Relaxed structures from a DFT study of the reaction O-H* + SiMe3(OEt) → O-SiMe2(OEt)* + CH4 (first ligand exchange) on amorphous SiO2 with 4.1 OH per nm²

They can include metastable forms and reference structures, such as a clean host or a free molecule. Learned potentials proposed many of the starting structures, and made any amorphous part.

A slab (C4H22O61Si30), relaxed in r2SCAN+rVV10 with the first 34 atoms held:
117
Lattice="12.0481 0 0 -0.1842 12.0409 0 0 0 27.5" pbc="T T F"
H 6.495 8.504 6
H 1.397 2.37 6.221
H 5.891 4.253 6.189
H 11.44 11.547 6.235
O 0.269 11.591 6.618
O 0.771 2.226 6.933
O 8.161 3.645 7.092
H 10.633 4.226 7.212
Si 6.606 3.958 7.436
Si 6.571 8.685 7.449
Si 0.771 0.764 7.654
O 7.192 10.182 7.743
H 2.94 4.14 7.884
Si 9.444 3.98 8.027
O 5.941 2.668 8.148
O 7.549 7.546 8.092
O 5.076 8.57 8.086
O 2.237 0.405 8.21
O 6.488 5.182 8.481
O 9.145 0.083 8.704
O 11.695 0.874 8.784
O 9.067 5.368 8.81
O 3.884 10.753 8.875
O 9.703 2.679 8.951
Si 7.654 6.183 8.968
Si 7.948 10.878 9
Si 3.326 0.06 9.347
Si 10.2 1.178 9.301
Si 4.285 9.267 9.312
O 8.806 9.659 9.647
O 2.968 8.441 9.835
O 6.863 11.426 10.101
O 5.329 9.28 10.562
O 2.308 11.819 10.685
Si 3.019 4.297 9.33
O 3.021 5.893 9.455
O 4.47 1.164 9.659
Si 5.363 2.513 9.665
O 4.39 3.748 9.989
O 1.815 3.594 10.157
O 7.313 6.426 10.53
Si 2.851 7.019 10.571
O 6.532 2.602 10.799
O 10.34 1.096 10.904
Si 9.198 9.47 11.216
O 1.407 6.779 11.269
O 11.734 3.276 11.536
O 10.673 10.012 11.52
O 4.137 7.026 11.575
Si 1.303 3.317 11.672
O 9 7.957 11.711
Si 7.103 11.482 11.701
O 9.035 3.178 11.755
Si 10.452 2.374 11.906
Si 4.963 8.398 11.911
Si 7.609 2.432 11.997
Si 7.658 7.075 11.963
Si 2.005 0.283 12.142
O 7.947 0.852 12.083
O 8.173 10.354 12.104
O 1.954 1.918 12.219
O 0.323 11.801 12.384
O 6.408 7.989 12.498
O 1.696 4.578 12.644
Si 1.171 6.128 12.745
O 5.848 11.281 12.699
Si 11.4 10.606 12.837
O 3.969 9.25 12.854
O 7.946 6.014 13.136
O 11.713 6.153 13.342
O 2.761 11.618 13.266
O 10.708 1.86 13.404
O 0.196 9.354 13.409
O 7.117 2.785 13.501
O 1.956 7.198 13.7
O 10.319 11.278 13.878
Si 3.36 10.268 13.956
Si 5.957 11.229 14.345
Si 1.149 8.459 14.378
H 7.991 10.287 14.387
Si 10.311 0.746 14.5
H 4.684 4.214 14.625
Si 8.285 6.343 14.708
O 9.707 7.136 14.735
Si 7.356 1.879 14.846
O 7.138 10.225 14.835
O 6.266 0.693 14.883
O 8.796 1.134 14.943
H 4.124 2.558 14.888
Si 11.211 6.563 14.864
O 2.278 9.495 14.888
O 4.57 10.676 14.935
H 7.012 8.149 15.178
C 4.33 3.51 15.384
O 7.121 7.215 15.403
O 0.149 7.744 15.431
O 8.569 4.973 15.515
O 11.308 0.789 15.77
H 3.378 3.888 15.768
H 7.873 4.402 15.881
O 11.289 5.289 15.853
H 10.413 4.894 15.992
O 7.045 2.827 16.112
H 11.351 1.592 16.291
H 4.693 6.127 16.552
Si 5.568 3.304 16.751
O 5.97 4.741 17.412
H 4.915 1.07 17.533
C 5.126 5.889 17.529
H 5.78 6.719 17.799
C 5.074 2.042 18.005
H 3.35 4.898 18.274
H 4.149 2.327 18.511
C 4.044 5.69 18.568
H 3.467 6.608 18.689
H 5.851 1.93 18.765
H 4.48 5.425 19.532
